Relaxed structures from a DFT study of Ir (Fm-3m); in shear on (001) along [110]

They can include metastable forms, forms that only their symmetry keeps from distorting, and reference structures, such as a clean host or a free molecule. Many lattices were held, and may come from another functional.

The crystal (Ir), relaxed in r2SCAN with its shear strain held at 1.4% and its other strains free:
{"group": "C2/m", "cell": {"a": 4.677, "b": 2.718, "c": 2.718, "beta": 124.72}, "sites": [["Ir", "2a", 0, 0, 0]]}

The crystal (Ir), relaxed in r2SCAN with its shear strain held at 3.5% and its other strains free:
{"group": "C2/m", "cell": {"a": 4.636, "b": 2.717, "c": 2.717, "beta": 123.85}, "sites": [["Ir", "2a", 0, 0, 0]]}

The crystal (Ir), relaxed in r2SCAN with its shear strain held at 7% and its other strains free:
{"group": "C2/m", "cell": {"a": 4.579, "b": 2.716, "c": 2.714, "beta": 122.28}, "sites": [["Ir", "2a", 0, 0, 0]]}

The crystal (Ir), relaxed in r2SCAN with its shear strain held at 10.5% and its other strains free:
{"group": "C2/m", "cell": {"a": 4.535, "b": 2.714, "c": 2.71, "beta": 120.57}, "sites": [["Ir", "2a", 0, 0, 0]]}

The crystal (Ir), relaxed in r2SCAN with its shear strain held at 14% and its other strains free:
{"group": "C2/m", "cell": {"a": 4.504, "b": 2.71, "c": 2.706, "beta": 118.77}, "sites": [["Ir", "2a", 0, 0, 0]]}

The crystal (Ir), relaxed in r2SCAN with its shear strain held at 21% and its other strains free:
{"group": "C2/m", "cell": {"a": 4.49, "b": 2.689, "c": 2.696, "beta": 114.88}, "sites": [["Ir", "2a", 0, 0, 0]]}

The crystal (Ir), relaxed in r2SCAN with its shear strain held at 17.5% and its other strains free:
{"group": "C2/m", "cell": {"a": 4.488, "b": 2.702, "c": 2.702, "beta": 116.88}, "sites": [["Ir", "2a", 0, 0, 0]]}

The crystal (Ir), relaxed in PBEsol with its shear strain held at 1.4% and its other strains free:
{"group": "C2/m", "cell": {"a": 4.661, "b": 2.708, "c": 2.708, "beta": 124.72}, "sites": [["Ir", "2a", 0, 0, 0]]}

The crystal (Ir), relaxed in PBEsol with its shear strain held at 3.5% and its other strains free:
{"group": "C2/m", "cell": {"a": 4.62, "b": 2.708, "c": 2.707, "beta": 123.85}, "sites": [["Ir", "2a", 0, 0, 0]]}

The crystal (Ir), relaxed in PBEsol with its shear strain held at 7% and its other strains free:
{"group": "C2/m", "cell": {"a": 4.562, "b": 2.706, "c": 2.704, "beta": 122.27}, "sites": [["Ir", "2a", 0, 0, 0]]}

The crystal (Ir), relaxed in PBEsol with its shear strain held at 10.5% and its other strains free:
{"group": "C2/m", "cell": {"a": 4.518, "b": 2.704, "c": 2.7, "beta": 120.56}, "sites": [["Ir", "2a", 0, 0, 0]]}

The crystal (Ir), relaxed in PBEsol with its shear strain held at 14% and its other strains free:
{"group": "C2/m", "cell": {"a": 4.489, "b": 2.7, "c": 2.694, "beta": 118.73}, "sites": [["Ir", "2a", 0, 0, 0]]}

The crystal (Ir), relaxed in PBEsol with its shear strain held at 21% and its other strains free:
{"group": "C2/m", "cell": {"a": 4.476, "b": 2.677, "c": 2.683, "beta": 114.82}, "sites": [["Ir", "2a", 0, 0, 0]]}

The crystal (Ir), relaxed in PBEsol with its shear strain held at 17.5% and its other strains free:
{"group": "C2/m", "cell": {"a": 4.473, "b": 2.692, "c": 2.69, "beta": 116.84}, "sites": [["Ir", "2a", 0, 0, 0]]}

The crystal (Ir), relaxed in RPBE with its shear strain held at 1.4% and its other strains free:
{"group": "C2/m", "cell": {"a": 4.728, "b": 2.747, "c": 2.747, "beta": 124.72}, "sites": [["Ir", "2a", 0, 0, 0]]}

The crystal (Ir), relaxed in RPBE with its shear strain held at 3.5% and its other strains free:
{"group": "C2/m", "cell": {"a": 4.687, "b": 2.747, "c": 2.747, "beta": 123.85}, "sites": [["Ir", "2a", 0, 0, 0]]}

The crystal (Ir), relaxed in RPBE with its shear strain held at 7% and its other strains free:
{"group": "C2/m", "cell": {"a": 4.629, "b": 2.746, "c": 2.744, "beta": 122.27}, "sites": [["Ir", "2a", 0, 0, 0]]}

The crystal (Ir), relaxed in RPBE with its shear strain held at 10.5% and its other strains free:
{"group": "C2/m", "cell": {"a": 4.585, "b": 2.743, "c": 2.74, "beta": 120.57}, "sites": [["Ir", "2a", 0, 0, 0]]}

The crystal (Ir), relaxed in RPBE with its shear strain held at 14% and its other strains free:
{"group": "C2/m", "cell": {"a": 4.555, "b": 2.739, "c": 2.736, "beta": 118.76}, "sites": [["Ir", "2a", 0, 0, 0]]}

The crystal (Ir), relaxed in RPBE with its shear strain held at 21% and its other strains free:
{"group": "C2/m", "cell": {"a": 4.543, "b": 2.717, "c": 2.727, "beta": 114.87}, "sites": [["Ir", "2a", 0, 0, 0]]}

The crystal (Ir), relaxed in RPBE with its shear strain held at 17.5% and its other strains free:
{"group": "C2/m", "cell": {"a": 4.539, "b": 2.731, "c": 2.732, "beta": 116.88}, "sites": [["Ir", "2a", 0, 0, 0]]}
